Relaxed structures: P31c Si3N4(10-10) on Pmc21 AlGaN2(100) [wurtzite (11-20)]

2 cells of Si3N4(10-10) on 3 of AlGaN2(100), with [0001] along [010]; the film is strained by −1.5% and −3.2% in the plane and +1.5% along its normal. The learned potential PET-MAD placed the film on the substrate, for up to three pairs of terminations. DFT then relaxed up to 6 Å on each side of the interface, with the rest of the substrate held and the rest of the film rigid, and the same atoms of each slab alone.

The interface (36 Al, 36 Ga, 168 N and 72 Si atoms), relaxed in r2SCAN+rVV10:
312
Lattice="0 5.4351 0 -15.2632 0 0 0 0 53.76" pbc="T T F"
N -14.648 0.947 7.455
N -9.56 0.947 7.455
N -4.472 0.947 7.455
N -12.105 4.485 7.455
N -7.017 4.485 7.455
N -1.93 4.485 7.455
Ga -12.839 0.736 7.635
Ga -7.752 0.736 7.635
Ga -2.664 0.736 7.635
Ga -10.296 4.695 7.635
Ga -5.208 4.695 7.635
Ga -0.12 4.695 7.635
Al -15.259 1.836 8.963
N -12.06 1.845 8.988
Al -10.171 1.836 8.963
N -6.972 1.845 8.988
Al -5.084 1.836 8.963
N -1.884 1.845 8.988
N -14.607 3.588 8.989
Al -12.718 3.597 8.962
N -9.519 3.588 8.989
Al -7.631 3.597 8.962
N -4.431 3.588 8.989
Al -2.543 3.597 8.962
Ga -12.723 0.906 10.588
Ga -7.635 0.906 10.588
Ga -2.547 0.906 10.588
N -14.685 0.953 10.565
N -9.597 0.953 10.565
N -4.509 0.953 10.565
N -12.142 4.481 10.564
Ga -10.18 4.528 10.589
N -7.054 4.481 10.564
Ga -5.092 4.528 10.589
N -1.966 4.481 10.564
Ga -0.004 4.528 10.589
N -12.069 1.85 12.138
Al -10.177 1.818 12.14
N -6.981 1.85 12.138
Al -5.09 1.818 12.14
N -1.894 1.85 12.138
Al -0.002 1.818 12.14
N -14.614 3.585 12.139
Al -12.722 3.617 12.139
N -9.526 3.585 12.139
Al -7.634 3.617 12.139
N -4.438 3.585 12.139
Al -2.546 3.617 12.139
N -14.683 0.944 13.707
Ga -12.722 0.915 13.707
N -9.595 0.944 13.707
Ga -7.634 0.915 13.707
N -4.507 0.944 13.707
Ga -2.546 0.915 13.707
N -12.139 4.491 13.707
Ga -10.178 4.52 13.707
N -7.051 4.491 13.707
Ga -5.09 4.52 13.707
N -1.963 4.491 13.707
Ga -0.002 4.52 13.707
Al -10.176 1.816 15.278
Al -5.088 1.816 15.278
Al 0 1.816 15.278
N -12.064 1.854 15.278
N -6.976 1.854 15.278
N -1.889 1.854 15.278
N -14.608 3.581 15.278
Al -12.72 3.619 15.278
N -9.52 3.581 15.278
Al -7.632 3.619 15.278
N -4.433 3.581 15.278
Al -2.544 3.619 15.278
N -14.683 0.944 16.849
Ga -12.722 0.915 16.849
N -9.595 0.944 16.849
Ga -7.634 0.915 16.849
N -4.507 0.944 16.849
Ga -2.546 0.915 16.849
N -12.139 4.491 16.849
Ga -10.178 4.52 16.849
N -7.051 4.491 16.849
Ga -5.09 4.52 16.849
N -1.963 4.491 16.849
Ga -0.002 4.52 16.849
Al -10.176 1.816 18.42
Al -5.088 1.816 18.42
Al 0 1.816 18.42
N -12.064 1.854 18.42
N -6.976 1.854 18.42
N -1.889 1.854 18.42
N -14.608 3.581 18.42
Al -12.72 3.619 18.42
N -9.52 3.581 18.42
Al -7.632 3.619 18.42
N -4.433 3.581 18.42
Al -2.544 3.619 18.42
N -7.037 4.536 19.925
Ga -5.089 4.553 19.942
N -14.685 0.933 20.006
Ga -12.725 0.928 20.007
Ga -7.649 0.939 19.98
Ga -2.517 0.892 20.012
N -9.604 0.953 19.988
N -4.481 0.956 19.977
Ga -15.247 4.499 20.029
N -12.155 4.498 19.998
Ga -10.198 4.535 19.986
N -1.945 4.461 20.003
N -6.965 1.924 21.482
Al -5.087 1.875 21.514
N -4.395 3.611 21.531
Al -7.637 3.667 21.461
Al -15.243 1.765 21.619
Al -10.193 1.847 21.554
N -1.865 1.778 21.617
N -12.085 1.868 21.573
N -14.627 3.559 21.648
Al -12.727 3.64 21.595
N -9.524 3.618 21.564
Al -2.502 3.553 21.57
N -6.952 4.676 22.886
Ga -5.072 4.724 22.892
N -4.391 1.028 23.043
N -9.559 0.986 23.093
Ga -7.611 1.063 23.137
N -12.148 4.556 23.143
Ga -10.182 4.593 23.128
Ga -2.458 0.809 23.225
N -14.718 0.876 23.204
Ga -12.726 0.977 23.227
N -2.034 4.329 23.194
Ga -0.045 4.428 23.273
Al -7.328 3.746 24.398
N -6.792 2.048 24.502
N -9.287 3.569 24.555
Al -5.019 1.738 24.692
Al -10.19 1.842 24.665
N -12.029 1.976 24.688
Al -12.703 3.653 24.708
Al -15.206 1.636 24.884
Al -2.599 3.405 24.868
N -1.865 1.651 24.965
N -14.627 3.457 24.967
N -4.292 3.171 25.568
N -4.239 0.475 25.818
N -1.756 4.552 25.919
N -6.852 4.927 25.862
N -9.431 3.933 26.012
N -14.592 0.468 26.17
Si -2.597 0.541 26.242
N -11.939 4.636 26.197
Si -10.334 0.018 26.343
Si -0.143 4.395 26.302
Si -7.934 4.106 26.76
Si -5.514 0.184 26.856
Si -13.137 0.4 26.992
Si -4.529 3.034 27.288
Si -12.128 3.422 27.65
N -5.557 1.668 27.83
N -12.915 1.874 27.866
N -2.439 0.421 28.018
N -0.33 3.887 27.975
N -5.363 4.384 28.015
N -10.084 0.267 28.094
N -3.084 3.009 28.295
N -8.016 3.797 28.344
N -13.083 4.653 28.266
N -10.69 3.05 28.481
Si -1.93 4.273 28.55
Si -9.585 4.253 28.891
Si -10.505 1.515 29.245
Si -2.865 1.564 29.217
Si -6.57 4.227 29.197
Si -14.435 4.281 29.188
Si -13.378 1.548 29.603
Si -5.738 1.504 29.575
N -6.881 0.285 29.965
N -14.579 0.371 29.959
N -11.836 1.186 30.288
N -4.199 1.186 30.262
N -14.021 3.018 30.26
N -6.315 2.978 30.281
N -1.596 4.474 30.315
N -9.237 1.795 30.407
N -1.654 1.798 30.423
N -9.31 4.536 30.527
Si -8.324 0.446 30.895
Si -0.751 0.448 30.872
Si -1.726 3.168 31.428
Si -9.358 3.134 31.482
Si -11.651 1.483 31.993
Si -4.02 1.483 31.993
Si -14.081 3.127 31.973
Si -6.449 3.127 31.973
N -10.853 2.986 32.274
N -3.221 2.986 32.274
N -13.258 1.74 32.548
N -5.626 1.74 32.548
N -8.057 0.41 32.582
N -0.425 0.41 32.582
N -8.056 3.127 32.586
N -0.425 3.127 32.586
N -13.258 4.458 32.62
N -5.627 4.458 32.62
N -10.852 0.269 32.896
N -3.22 0.269 32.896
Si -14.081 0.41 33.195
Si -6.45 0.41 33.195
Si -11.651 4.202 33.175
Si -4.02 4.202 33.175
Si -9.354 0.41 33.715
Si -1.722 0.41 33.715
Si -8.342 3.12 34.292
Si -0.71 3.12 34.292
N -9.261 4.474 34.737
N -1.629 4.474 34.737
N -9.259 1.748 34.761
N -1.627 1.748 34.761
N -13.999 0.293 34.918
N -6.367 0.293 34.918
N -11.847 3.877 34.86
N -4.215 3.877 34.86
N -14.539 2.997 35.232
N -6.907 2.997 35.232
Si -13.393 4.229 35.525
Si -5.761 4.229 35.525
Si -10.519 4.226 35.896
Si -2.887 4.226 35.896
Si -14.335 1.508 36.08
Si -6.704 1.508 36.08
Si -9.578 1.511 36.45
Si -1.946 1.511 36.45
N -10.724 0.281 36.743
N -3.092 0.281 36.743
N -8.031 1.158 37.116
N -0.4 1.158 37.116
N -10.181 3.011 37.058
N -2.55 3.011 37.058
N -13.077 1.755 37.239
N -5.446 1.755 37.239
N -13.074 4.463 37.214
N -5.442 4.463 37.214
Si -12.158 0.401 37.683
Si -4.527 0.401 37.683
Si -13.171 3.126 38.262
Si -5.539 3.126 38.262
Si -7.835 1.483 38.801
Si -0.204 1.483 38.801
Si -10.265 3.127 38.781
Si -2.634 3.127 38.781
N -14.668 2.986 39.081
N -7.037 2.986 39.081
N -11.873 0.41 39.39
N -4.241 0.41 39.39
N -9.442 1.74 39.356
N -1.81 1.74 39.356
N -11.872 3.127 39.394
N -4.24 3.127 39.394
N -9.443 4.458 39.428
N -1.811 4.458 39.428
N -14.668 0.269 39.704
N -7.036 0.269 39.704
Si -10.266 0.41 40.002
Si -2.634 0.41 40.002
Si -7.835 4.202 39.983
Si -0.204 4.202 39.983
Si -13.17 0.41 40.523
Si -5.538 0.41 40.523
Si -12.137 3.069 41.106
Si -4.506 3.069 41.106
N -13.062 4.444 41.502
N -5.43 4.444 41.502
N -13.074 1.716 41.592
N -5.442 1.716 41.592
N -8.063 3.882 41.647
N -0.431 3.882 41.647
N -10.225 0.305 41.738
N -2.594 0.305 41.738
N -10.707 2.908 42.036
N -3.075 2.908 42.036
Si -9.645 4.208 42.268
Si -2.013 4.208 42.268
Si -14.333 4.228 42.617
Si -6.702 4.228 42.617
Si -10.45 1.476 43.033
Si -2.819 1.476 43.033
Si -13.395 1.504 43.281
Si -5.764 1.504 43.281
N -14.528 0.241 43.53
N -6.896 0.241 43.53
N -13.998 3.041 43.778
N -6.366 3.041 43.778
N -9.526 4.459 43.92
N -1.894 4.459 43.92
N -11.86 1.312 44.079
N -4.229 1.312 44.079
N -9.111 1.693 44.239
N -1.48 1.693 44.239
Si -8.341 0.132 44.481
Si -0.71 0.132 44.481
Si -9.382 3.237 45.149
Si -1.75 3.237 45.149
Si -14.264 3.292 45.444
Si -6.632 3.292 45.444
Si -11.886 2.113 45.645
Si -4.254 2.113 45.645
N -7.97 4.26 45.756
N -0.338 4.26 45.756
N -10.633 2.982 46.182
N -3.001 2.982 46.182
N -13.407 2.241 46.321
N -5.775 2.241 46.321

The strained slab of P31c Si3N4(10-10) alone (96 N and 72 Si atoms), relaxed in r2SCAN+rVV10:
168
Lattice="0 5.4351 0 -15.2632 0 0 0 0 34.56" pbc="T T F"
N -9.577 4.97 6.938
N -1.946 4.97 6.938
N -14.437 0.254 7.066
N -6.805 0.254 7.066
N -11.791 1.535 7.513
N -4.16 1.535 7.512
Si -8.065 4.845 7.619
Si -0.433 4.845 7.619
Si -10.452 0.571 7.815
Si -2.821 0.571 7.815
Si -13.199 0.516 8.117
Si -5.567 0.516 8.117
Si -12.159 2.841 8.773
Si -4.527 2.841 8.773
N -12.932 4.401 9.016
N -5.3 4.401 9.016
N -8.045 4.031 9.175
N -0.413 4.032 9.175
N -13.351 1.742 9.343
N -5.72 1.741 9.342
N -10.193 0.308 9.482
N -2.561 0.308 9.481
N -10.707 2.947 9.718
N -3.075 2.948 9.718
Si -9.58 4.212 9.983
Si -1.948 4.212 9.984
Si -14.27 4.187 10.229
Si -6.638 4.186 10.229
Si -10.524 1.5 10.641
Si -2.893 1.5 10.641
Si -13.466 1.487 10.996
Si -5.835 1.487 10.996
N -14.527 0.186 11.225
N -6.895 0.185 11.225
N -14.049 3.02 11.525
N -6.417 3.02 11.525
N -11.884 1.173 11.616
N -4.253 1.173 11.616
N -9.257 4.414 11.672
N -1.625 4.414 11.672
N -9.252 1.712 11.761
N -1.621 1.712 11.76
Si -8.328 0.337 12.158
Si -0.697 0.337 12.158
Si -9.351 3.106 12.751
Si -1.719 3.106 12.751
Si -11.655 1.491 13.284
Si -4.024 1.491 13.284
Si -14.085 3.135 13.264
Si -6.454 3.135 13.264
N -10.857 2.994 13.564
N -3.225 2.994 13.564
N -13.262 1.748 13.838
N -5.631 1.748 13.838
N -8.061 0.418 13.872
N -0.429 0.418 13.872
N -8.061 3.134 13.877
N -0.429 3.134 13.877
N -13.263 4.465 13.911
N -5.631 4.465 13.911
N -10.856 0.276 14.187
N -3.224 0.276 14.187
Si -14.086 0.418 14.485
Si -6.454 0.418 14.485
Si -11.656 4.21 14.465
Si -4.024 4.21 14.465
Si -9.358 0.417 15.005
Si -1.727 0.417 15.005
Si -8.346 3.127 15.582
Si -0.714 3.127 15.582
N -9.265 4.481 16.028
N -1.633 4.481 16.028
N -9.263 1.756 16.052
N -1.631 1.756 16.052
N -14.003 0.3 16.208
N -6.372 0.3 16.208
N -11.851 3.884 16.15
N -4.22 3.884 16.15
N -14.543 3.005 16.522
N -6.911 3.005 16.522
Si -13.397 4.236 16.815
Si -5.766 4.236 16.815
Si -10.523 4.234 17.186
Si -2.892 4.234 17.186
Si -14.34 1.516 17.37
Si -6.708 1.516 17.37
Si -9.582 1.518 17.741
Si -1.95 1.518 17.741
N -10.728 0.288 18.034
N -3.097 0.288 18.034
N -10.185 3.019 18.348
N -2.554 3.019 18.348
N -8.036 1.165 18.406
N -0.404 1.165 18.406
N -13.082 1.762 18.53
N -5.45 1.762 18.53
N -13.078 4.471 18.504
N -5.447 4.471 18.504
Si -12.163 0.408 18.974
Si -4.531 0.408 18.974
Si -13.175 3.133 19.552
Si -5.543 3.133 19.552
Si -7.84 1.491 20.091
Si -0.208 1.491 20.091
Si -10.269 3.135 20.071
Si -2.638 3.135 20.071
N -14.673 2.994 20.372
N -7.041 2.994 20.372
N -9.446 1.748 20.646
N -1.815 1.748 20.646
N -11.877 0.418 20.68
N -4.245 0.418 20.68
N -11.876 3.134 20.684
N -4.245 3.134 20.684
N -9.447 4.465 20.718
N -1.815 4.465 20.718
N -14.672 0.276 20.994
N -7.04 0.276 20.994
Si -10.27 0.418 21.293
Si -2.638 0.418 21.293
Si -7.84 4.21 21.273
Si -0.208 4.21 21.273
Si -13.174 0.417 21.813
Si -5.542 0.417 21.813
Si -12.142 3.076 22.397
Si -4.51 3.076 22.397
N -13.066 4.451 22.792
N -5.434 4.451 22.792
N -13.078 1.724 22.883
N -5.446 1.724 22.883
N -8.067 3.889 22.938
N -0.436 3.889 22.938
N -10.229 0.312 23.029
N -2.598 0.312 23.029
N -10.711 2.916 23.326
N -3.079 2.916 23.326
Si -9.649 4.216 23.558
Si -2.018 4.216 23.558
Si -14.338 4.235 23.908
Si -6.706 4.235 23.908
Si -10.454 1.483 24.323
Si -2.823 1.483 24.323
Si -13.4 1.511 24.572
Si -5.768 1.511 24.572
N -14.532 0.248 24.821
N -6.901 0.248 24.821
N -14.002 3.048 25.069
N -6.37 3.048 25.069
N -9.53 4.467 25.21
N -1.898 4.467 25.21
N -11.865 1.319 25.369
N -4.233 1.319 25.369
N -9.116 1.7 25.53
N -1.484 1.7 25.53
Si -8.346 0.139 25.771
Si -0.714 0.139 25.771
Si -9.386 3.245 26.439
Si -1.754 3.245 26.439
Si -14.268 3.3 26.734
Si -6.637 3.3 26.734
Si -11.89 2.121 26.936
Si -4.258 2.121 26.936
N -7.974 4.267 27.047
N -0.342 4.267 27.047
N -10.637 2.989 27.472
N -3.006 2.989 27.472
N -13.411 2.249 27.611
N -5.779 2.249 27.611

The interface (36 Al, 36 Ga, 168 N and 72 Si atoms), relaxed in r2SCAN+rVV10:
312
Lattice="0 5.4351 0 -15.2632 0 0 0 0 51.2" pbc="T T F"
N -14.648 0.947 6.573
N -9.56 0.947 6.573
N -4.472 0.947 6.573
N -12.105 4.485 6.573
N -7.017 4.485 6.573
N -1.93 4.485 6.573
Ga -12.839 0.736 6.753
Ga -7.752 0.736 6.753
Ga -2.664 0.736 6.753
Ga -10.296 4.695 6.753
Ga -5.208 4.695 6.753
Ga -0.12 4.695 6.753
Al -15.259 1.836 8.081
N -12.06 1.845 8.105
Al -10.171 1.836 8.081
N -6.972 1.845 8.105
Al -5.084 1.836 8.081
N -1.884 1.845 8.105
N -14.607 3.588 8.107
Al -12.718 3.597 8.08
N -9.519 3.588 8.107
Al -7.631 3.597 8.08
N -4.431 3.588 8.107
Al -2.543 3.597 8.08
Ga -12.723 0.906 9.706
Ga -7.635 0.906 9.706
Ga -2.547 0.906 9.706
N -14.685 0.953 9.683
N -9.597 0.953 9.683
N -4.509 0.953 9.683
N -12.142 4.481 9.682
Ga -10.18 4.528 9.707
N -7.054 4.481 9.682
Ga -5.092 4.528 9.707
N -1.966 4.481 9.682
Ga -0.004 4.528 9.707
N -12.069 1.85 11.256
Al -10.177 1.818 11.257
N -6.981 1.85 11.256
Al -5.09 1.818 11.257
N -1.894 1.85 11.256
Al -0.002 1.818 11.257
N -14.614 3.585 11.256
Al -12.722 3.617 11.257
N -9.526 3.585 11.256
Al -7.634 3.617 11.257
N -4.438 3.585 11.256
Al -2.546 3.617 11.257
N -14.683 0.944 12.825
Ga -12.722 0.915 12.825
N -9.595 0.944 12.825
Ga -7.634 0.915 12.825
N -4.507 0.944 12.825
Ga -2.546 0.915 12.825
N -12.139 4.491 12.825
Ga -10.178 4.52 12.825
N -7.051 4.491 12.825
Ga -5.09 4.52 12.825
N -1.963 4.491 12.825
Ga -0.002 4.52 12.825
Al -10.176 1.816 14.396
Al -5.088 1.816 14.396
Al 0 1.816 14.396
N -12.064 1.854 14.396
N -6.976 1.854 14.396
N -1.889 1.854 14.396
N -14.608 3.581 14.396
Al -12.72 3.619 14.396
N -9.52 3.581 14.396
Al -7.632 3.619 14.396
N -4.433 3.581 14.396
Al -2.544 3.619 14.396
N -14.683 0.944 15.967
Ga -12.722 0.915 15.967
N -9.595 0.944 15.967
Ga -7.634 0.915 15.967
N -4.507 0.944 15.967
Ga -2.546 0.915 15.967
N -12.139 4.491 15.967
Ga -10.178 4.52 15.967
N -7.051 4.491 15.967
Ga -5.09 4.52 15.967
N -1.963 4.491 15.967
Ga -0.002 4.52 15.967
Al -10.176 1.816 17.537
Al -5.088 1.816 17.537
Al 0 1.816 17.537
N -12.064 1.854 17.537
N -6.976 1.854 17.537
N -1.889 1.854 17.537
N -14.608 3.581 17.537
Al -12.72 3.619 17.537
N -9.52 3.581 17.537
Al -7.632 3.619 17.537
N -4.433 3.581 17.537
Al -2.544 3.619 17.537
Ga -12.757 0.898 19.039
N -14.714 0.934 19.106
N -9.564 0.927 19.089
Ga -7.613 0.908 19.096
N -12.144 4.503 19.074
Ga -10.184 4.527 19.078
N -7.019 4.49 19.114
Ga -5.067 4.525 19.118
N -1.984 4.497 19.148
Ga -0.021 4.511 19.108
Ga -2.542 0.941 19.155
N -4.501 0.963 19.158
N -12.032 1.875 20.507
Al -10.166 1.821 20.637
Al -12.738 3.593 20.616
N -9.483 3.56 20.593
N -6.96 1.839 20.669
Al -0.011 1.797 20.712
N -14.636 3.563 20.665
Al -7.625 3.602 20.666
N -4.453 3.615 20.743
Al -5.071 1.82 20.772
N -1.919 1.864 20.776
Al -2.546 3.656 20.753
Ga -12.563 0.833 21.977
N -12.049 4.476 22.087
Ga -10.146 4.512 22.119
N -14.554 0.871 22.167
N -9.679 0.94 22.24
Ga -7.757 0.918 22.172
Ga -5.228 4.563 22.248
Ga -15.207 4.489 22.272
N -7.201 4.505 22.32
N -4.522 0.954 22.436
N -1.973 4.545 22.401
Ga -2.476 0.983 22.459
N -12.174 1.772 23.6
N -7.21 1.946 23.639
N -14.216 3.591 23.647
Al -14.043 1.713 23.744
N -9.943 3.56 23.779
Al -8.096 3.593 23.788
N -4.698 3.575 23.803
Al -2.746 3.569 23.811
Al -12.118 3.651 23.768
N -1.683 2.085 23.882
Al -10.325 1.683 23.963
Al -5.257 1.723 24.029
Si -5.649 4.093 25.2
Si -14.411 4.228 25.179
N -6.352 0.27 25.346
N -14.514 0.585 25.278
Si -7.636 1.466 25.262
Si -0.917 1.622 25.374
N -9.297 1.21 25.511
N -7.101 3.171 25.752
N -12.672 4.297 25.782
N -4.542 1.949 25.941
N -0.053 3.076 26.048
N -1.911 0.701 26.25
N -11.803 1.629 26.272
N -4.373 4.527 26.252
Si -12.997 0.497 26.448
Si -5.139 0.548 26.645
Si -12.075 3.116 27.023
Si -9.929 1.528 27.172
Si -4.285 3.118 27.162
Si -7.264 3.174 27.561
N -10.491 3.143 27.69
Si -2.077 1.343 27.753
N -8.142 1.726 27.833
Si -15.004 3.074 27.762
N -2.847 2.89 27.992
N -13.341 0.387 28.156
N -13.341 3.121 28.211
N -5.672 3.154 28.236
N -8.099 4.484 28.205
N -5.697 0.49 28.264
N -10.507 0.347 28.385
N -0.514 1.725 28.392
N -0.497 4.441 28.377
N -2.943 0.205 28.679
Si -9.724 4.273 28.73
Si -7.361 0.494 28.753
Si -14.908 0.381 28.879
Si -2.111 4.153 28.878
Si -11.99 0.446 29.27
Si -4.441 0.409 29.434
Si -13.034 3.14 29.919
Si -5.424 3.137 29.939
N -12.097 4.505 30.314
N -12.117 1.758 30.372
N -4.505 1.779 30.416
N -9.543 3.932 30.445
N -4.548 4.487 30.446
N -7.432 0.348 30.507
N -1.909 3.849 30.543
N -14.972 0.288 30.588
N -14.482 3.018 30.863
N -6.85 3.018 30.863
Si -7.996 4.25 31.156
Si -0.364 4.25 31.156
Si -10.87 4.247 31.527
Si -3.238 4.247 31.527
Si -14.685 1.53 31.711
Si -7.053 1.53 31.711
Si -11.811 1.532 32.081
Si -4.179 1.532 32.081
N -10.665 0.302 32.374
N -3.033 0.302 32.374
N -13.357 1.179 32.747
N -5.726 1.179 32.747
N -11.207 3.032 32.689
N -3.576 3.032 32.689
N -8.315 4.485 32.845
N -0.683 4.485 32.845
N -8.312 1.776 32.87
N -0.68 1.776 32.87
Si -9.23 0.422 33.315
Si -1.599 0.422 33.315
Si -8.218 3.147 33.893
Si -0.587 3.147 33.893
Si -13.553 1.505 34.432
Si -5.922 1.505 34.432
Si -11.124 3.148 34.412
Si -3.492 3.148 34.412
N -14.352 3.007 34.712
N -6.72 3.007 34.712
N -9.516 0.431 35.021
N -1.884 0.431 35.021
N -11.947 1.762 34.987
N -4.315 1.762 34.987
N -9.517 3.148 35.025
N -1.885 3.148 35.025
N -11.946 4.479 35.059
N -4.314 4.479 35.059
N -14.353 0.29 35.335
N -6.721 0.29 35.335
Si -11.123 0.432 35.633
Si -3.491 0.432 35.633
Si -13.553 4.223 35.614
Si -5.921 4.223 35.614
Si -8.219 0.431 36.154
Si -0.587 0.431 36.154
Si -9.231 3.141 36.731
Si -1.599 3.141 36.731
N -8.314 1.769 37.2
N -0.683 1.769 37.2
N -8.312 4.495 37.176
N -0.681 4.495 37.176
N -13.357 3.898 37.299
N -5.726 3.898 37.299
N -11.206 0.314 37.356
N -3.574 0.314 37.356
N -10.666 3.018 37.67
N -3.034 3.018 37.67
Si -11.811 4.25 37.964
Si -4.18 4.25 37.964
Si -14.685 4.247 38.335
Si -7.054 4.247 38.335
Si -10.869 1.53 38.519
Si -3.237 1.53 38.519
Si -7.995 1.532 38.889
Si -0.363 1.532 38.889
N -14.48 0.302 39.182
N -6.849 0.302 39.182
N -15.023 3.032 39.496
N -7.392 3.032 39.496
N -9.541 1.179 39.554
N -1.91 1.179 39.554
N -12.138 1.78 39.627
N -4.506 1.78 39.627
N -12.102 4.476 39.644
N -4.47 4.476 39.644
Si -13.021 0.414 40.081
Si -5.39 0.414 40.081
Si -12.02 3.121 40.678
Si -4.388 3.121 40.678
Si -14.936 3.099 41.218
Si -7.304 3.099 41.218
Si -9.748 1.466 41.277
Si -2.117 1.466 41.277
N -10.598 2.944 41.611
N -2.966 2.944 41.611
N -8.108 1.687 41.734
N -0.476 1.687 41.734
N -13.29 0.418 41.762
N -5.659 0.418 41.762
N -13.321 3.087 41.777
N -5.69 3.087 41.777
N -8.016 4.322 42.14
N -0.385 4.322 42.14
N -10.473 0.27 42.24
N -2.841 0.27 42.24
Si -14.896 0.371 42.303
Si -7.264 0.371 42.303
Si -12.015 0.412 42.928
Si -4.383 0.412 42.928
Si -10.328 4.057 42.963
Si -2.696 4.057 42.963
Si -12.914 3.158 43.457
Si -5.282 3.158 43.457
N -11.898 4.385 43.737
N -4.266 4.385 43.737
Si -8.018 4.046 43.966
Si -0.387 4.046 43.966
N -14.966 0.24 44.106
N -7.334 0.24 44.106
N -12.437 1.597 44.087
N -4.805 1.597 44.087
N -9.492 3.531 44.292
N -1.86 3.531 44.292
N -14.342 3.085 44.48
N -6.71 3.085 44.48
Si -14.024 1.457 44.647
Si -6.392 1.457 44.647

The strained slab of P31c Si3N4(10-10) alone (96 N and 72 Si atoms), relaxed in r2SCAN+rVV10:
168
Lattice="0 5.4351 0 -15.2632 0 0 0 0 33.6" pbc="T T F"
Si -14.043 4.202 7.179
Si -6.411 4.202 7.179
N -14.36 0.389 7.327
N -6.729 0.389 7.327
N -9.508 0.851 7.495
N -1.876 0.851 7.495
N -14.983 2.983 7.689
N -7.352 2.983 7.689
N -12.455 4.341 7.734
N -4.823 4.341 7.734
Si -8.031 1.36 7.837
Si -0.399 1.36 7.837
N -11.906 1.694 8.066
N -4.274 1.694 8.066
Si -12.927 0.47 8.352
Si -5.296 0.47 8.351
Si -10.332 1.364 8.84
Si -2.7 1.364 8.84
Si -12.022 3.153 8.883
Si -4.39 3.154 8.883
Si -14.897 3.116 9.499
Si -7.265 3.116 9.499
N -10.48 3.004 9.57
N -2.848 3.004 9.57
N -8.022 1.625 9.652
N -0.391 1.625 9.652
N -13.331 0.39 10.035
N -5.699 0.391 10.035
N -13.294 3.154 10.057
N -5.663 3.153 10.057
N -8.112 4.423 10.077
N -0.48 4.423 10.077
N -10.609 0.239 10.179
N -2.978 0.239 10.179
Si -9.753 4.205 10.526
Si -2.122 4.205 10.526
Si -14.947 0.403 10.592
Si -7.315 0.404 10.592
Si -12.022 0.42 11.132
Si -4.391 0.42 11.132
Si -13.019 3.147 11.738
Si -5.388 3.147 11.738
N -12.102 1.772 12.176
N -4.47 1.772 12.176
N -9.548 3.933 12.243
N -1.916 3.933 12.243
N -12.139 4.515 12.19
N -4.507 4.515 12.19
N -15.055 0.35 12.314
N -7.423 0.35 12.314
N -14.48 3.03 12.64
N -6.848 3.03 12.64
Si -7.994 4.262 12.933
Si -0.362 4.262 12.933
Si -10.868 4.259 13.304
Si -3.236 4.259 13.304
Si -14.683 1.542 13.488
Si -7.051 1.542 13.488
Si -11.809 1.544 13.859
Si -4.177 1.544 13.859
N -10.662 0.314 14.152
N -3.031 0.314 14.152
N -13.355 1.191 14.524
N -5.723 1.191 14.524
N -11.206 3.044 14.466
N -3.574 3.044 14.466
N -8.309 1.788 14.648
N -0.678 1.788 14.648
N -8.313 4.497 14.622
N -0.681 4.497 14.622
Si -9.228 0.434 15.092
Si -1.597 0.434 15.092
Si -8.216 3.159 15.67
Si -0.585 3.159 15.67
Si -13.551 1.516 16.209
Si -5.92 1.516 16.209
Si -11.122 3.16 16.189
Si -3.49 3.16 16.189
N -14.35 3.019 16.49
N -6.718 3.019 16.49
N -9.514 0.443 16.798
N -1.882 0.443 16.798
N -11.945 1.774 16.764
N -4.313 1.774 16.764
N -9.515 3.16 16.802
N -1.883 3.16 16.802
N -11.944 4.491 16.837
N -4.312 4.491 16.837
N -14.351 0.302 17.112
N -6.719 0.302 17.112
Si -11.121 0.444 17.411
Si -3.489 0.444 17.411
Si -13.551 4.235 17.391
Si -5.919 4.235 17.391
Si -8.217 0.443 17.931
Si -0.585 0.443 17.931
Si -9.229 3.153 18.508
Si -1.597 3.153 18.508
N -8.312 1.781 18.977
N -0.681 1.781 18.977
N -8.31 4.507 18.953
N -0.679 4.507 18.953
N -11.204 0.326 19.134
N -3.572 0.326 19.134
N -13.355 3.91 19.076
N -5.724 3.91 19.076
N -10.664 3.03 19.448
N -3.032 3.03 19.448
Si -11.809 4.262 19.741
Si -4.178 4.262 19.741
Si -14.684 4.259 20.112
Si -7.052 4.259 20.112
Si -10.867 1.542 20.296
Si -3.235 1.542 20.296
Si -7.993 1.544 20.666
Si -0.361 1.544 20.666
N -14.478 0.314 20.959
N -6.847 0.314 20.959
N -9.539 1.191 21.332
N -1.908 1.191 21.332
N -15.021 3.044 21.274
N -7.39 3.044 21.274
N -12.136 1.792 21.404
N -4.504 1.792 21.404
N -12.1 4.488 21.422
N -4.468 4.488 21.422
Si -13.019 0.426 21.859
Si -5.388 0.426 21.859
Si -12.018 3.133 22.455
Si -4.386 3.133 22.455
Si -14.934 3.111 22.996
Si -7.302 3.111 22.996
Si -9.746 1.478 23.055
Si -2.115 1.478 23.055
N -10.596 2.956 23.388
N -2.964 2.956 23.388
N -13.288 0.43 23.539
N -5.657 0.43 23.539
N -8.106 1.698 23.511
N -0.474 1.698 23.511
N -13.319 3.099 23.555
N -5.688 3.099 23.555
N -8.014 4.334 23.918
N -0.383 4.334 23.918
N -10.471 0.282 24.017
N -2.839 0.282 24.017
Si -14.894 0.383 24.081
Si -7.262 0.383 24.081
Si -12.013 0.424 24.706
Si -4.381 0.424 24.706
Si -10.326 4.069 24.74
Si -2.694 4.069 24.74
Si -12.912 3.169 25.234
Si -5.28 3.169 25.234
N -11.896 4.396 25.515
N -4.264 4.396 25.515
Si -8.016 4.058 25.743
Si -0.385 4.058 25.743
N -14.964 0.252 25.883
N -7.332 0.252 25.883
N -12.435 1.609 25.864
N -4.803 1.609 25.864
N -9.49 3.543 26.07
N -1.858 3.543 26.07
N -14.34 3.097 26.258
N -6.708 3.097 26.258
Si -14.022 1.469 26.425
Si -6.39 1.469 26.425
